Relaxed structures: Ag(001) on ZnF2(110) (rutile structure)

The metal film is strained to fit the substrate, and the learned potential PET-MAD placed it. DFT then relaxed the substrate's upper half and the film's two nearest planes, with the rest of the film rigid.

The substrate's slab alone (60 F and 30 Zn atoms), relaxed in r2SCAN+rVV10:
90
Lattice="-6.6226 0 0 0 -15.592 0 0 0 28.4802" pbc="T T F"
F -3.312 -12.477 5.5
F -3.312 -9.358 5.5
F -3.312 -6.24 5.5
F -3.312 -3.122 5.5
F -3.312 -0.003 5.5
F -5.395 -14.034 6.633
Zn -3.312 -14.036 6.641
F -1.228 -14.034 6.632
F -5.395 -10.916 6.633
Zn -3.312 -10.917 6.641
F -1.228 -10.916 6.632
F -5.395 -7.797 6.633
Zn -3.312 -7.799 6.641
F -1.228 -7.797 6.632
F -5.395 -4.679 6.633
Zn -3.312 -4.681 6.641
F -1.228 -4.679 6.632
F -5.395 -1.56 6.633
Zn -3.312 -1.562 6.641
F -1.228 -1.561 6.632
Zn -0.001 -12.475 6.827
Zn -0.001 -9.356 6.827
Zn -0.001 -6.238 6.827
Zn -0.001 -3.12 6.827
Zn -0.001 -0.001 6.827
F -3.311 -12.475 8.071
F -3.311 -9.356 8.071
F -3.311 -6.238 8.071
F -3.311 -3.12 8.071
F -3.311 -0.001 8.071
F -0.001 -12.474 8.789
F -0.001 -9.355 8.789
F -0.001 -6.237 8.789
F -0.001 -3.119 8.789
F -0.001 0 8.789
F -4.617 -14.033 10.085
F -2.005 -14.033 10.085
Zn 0 -14.033 10.085
Zn -3.311 -12.474 10.085
F -4.617 -10.914 10.085
F -2.005 -10.914 10.085
Zn 0 -10.914 10.085
Zn -3.311 -9.355 10.085
F -4.617 -7.796 10.085
F -2.005 -7.796 10.085
Zn 0 -7.796 10.085
Zn -3.311 -6.237 10.085
F -4.617 -4.678 10.085
F -2.005 -4.678 10.085
Zn 0 -4.678 10.085
Zn -3.311 -3.118 10.085
F -4.617 -1.559 10.085
F -2.005 -1.559 10.085
Zn 0 -1.559 10.085
Zn -3.311 0 10.085
F 0 -12.474 11.38
F 0 -9.355 11.38
F 0 -6.237 11.38
F 0 -3.119 11.38
F 0 0 11.38
F -3.313 -12.475 12.098
F -3.313 -9.357 12.098
F -3.313 -6.238 12.098
F -3.313 -3.12 12.098
F -3.313 -0.001 12.098
Zn -0.002 -12.474 13.34
Zn -0.002 -9.356 13.34
Zn -0.002 -6.237 13.34
Zn -0.002 -3.119 13.34
Zn -0.002 -0.001 13.34
F -5.397 -14.034 13.535
Zn -3.314 -14.035 13.528
F -1.23 -14.034 13.536
F -5.397 -10.915 13.535
Zn -3.314 -10.917 13.528
F -1.23 -10.915 13.536
F -5.397 -7.797 13.535
Zn -3.314 -7.798 13.528
F -1.23 -7.797 13.536
F -5.397 -4.678 13.535
Zn -3.314 -4.68 13.528
F -1.23 -4.678 13.536
F -5.397 -1.56 13.535
Zn -3.314 -1.561 13.528
F -1.23 -1.56 13.536
F -3.314 -12.476 14.668
F -3.314 -9.357 14.668
F -3.314 -6.239 14.668
F -3.314 -3.12 14.668
F -3.314 -0.002 14.668

The strained film alone (48 Ag atoms), relaxed in r2SCAN+rVV10:
48
Lattice="-6.6226 0 0 0 -15.592 0 0 0 28.4802" pbc="T T F"
Ag -2.208 -15.204 17.125
Ag -6.071 -13.905 17.125
Ag -3.311 -12.606 17.125
Ag -0.552 -11.306 17.125
Ag -4.415 -10.007 17.125
Ag -1.656 -8.708 17.125
Ag -5.519 -7.408 17.125
Ag -2.759 -6.109 17.125
Ag 0 -4.81 17.125
Ag -3.863 -3.51 17.125
Ag -1.104 -2.211 17.125
Ag -4.967 -0.912 17.125
Ag -4.138 -14.554 19.063
Ag -1.379 -13.254 19.063
Ag -5.242 -11.955 19.063
Ag -2.482 -10.656 19.063
Ag -6.346 -9.356 19.063
Ag -3.586 -8.057 19.063
Ag -0.827 -6.758 19.063
Ag -4.69 -5.458 19.063
Ag -1.931 -4.159 19.063
Ag -5.794 -2.86 19.063
Ag -3.034 -1.561 19.063
Ag -0.275 -0.261 19.063
Ag -2.203 -15.2 21.04
Ag -6.066 -13.901 21.04
Ag -3.307 -12.601 21.04
Ag -0.547 -11.302 21.04
Ag -4.41 -10.003 21.04
Ag -1.651 -8.703 21.04
Ag -5.514 -7.404 21.04
Ag -2.755 -6.105 21.04
Ag -6.618 -4.805 21.04
Ag -3.859 -3.506 21.04
Ag -1.099 -2.207 21.04
Ag -4.962 -0.907 21.04
Ag -4.135 -14.55 23.078
Ag -1.375 -13.251 23.078
Ag -5.238 -11.952 23.078
Ag -2.479 -10.652 23.078
Ag -6.342 -9.353 23.078
Ag -3.583 -8.054 23.078
Ag -0.823 -6.754 23.078
Ag -4.686 -5.455 23.078
Ag -1.927 -4.156 23.078
Ag -5.79 -2.856 23.078
Ag -3.031 -1.557 23.078
Ag -0.271 -0.258 23.078
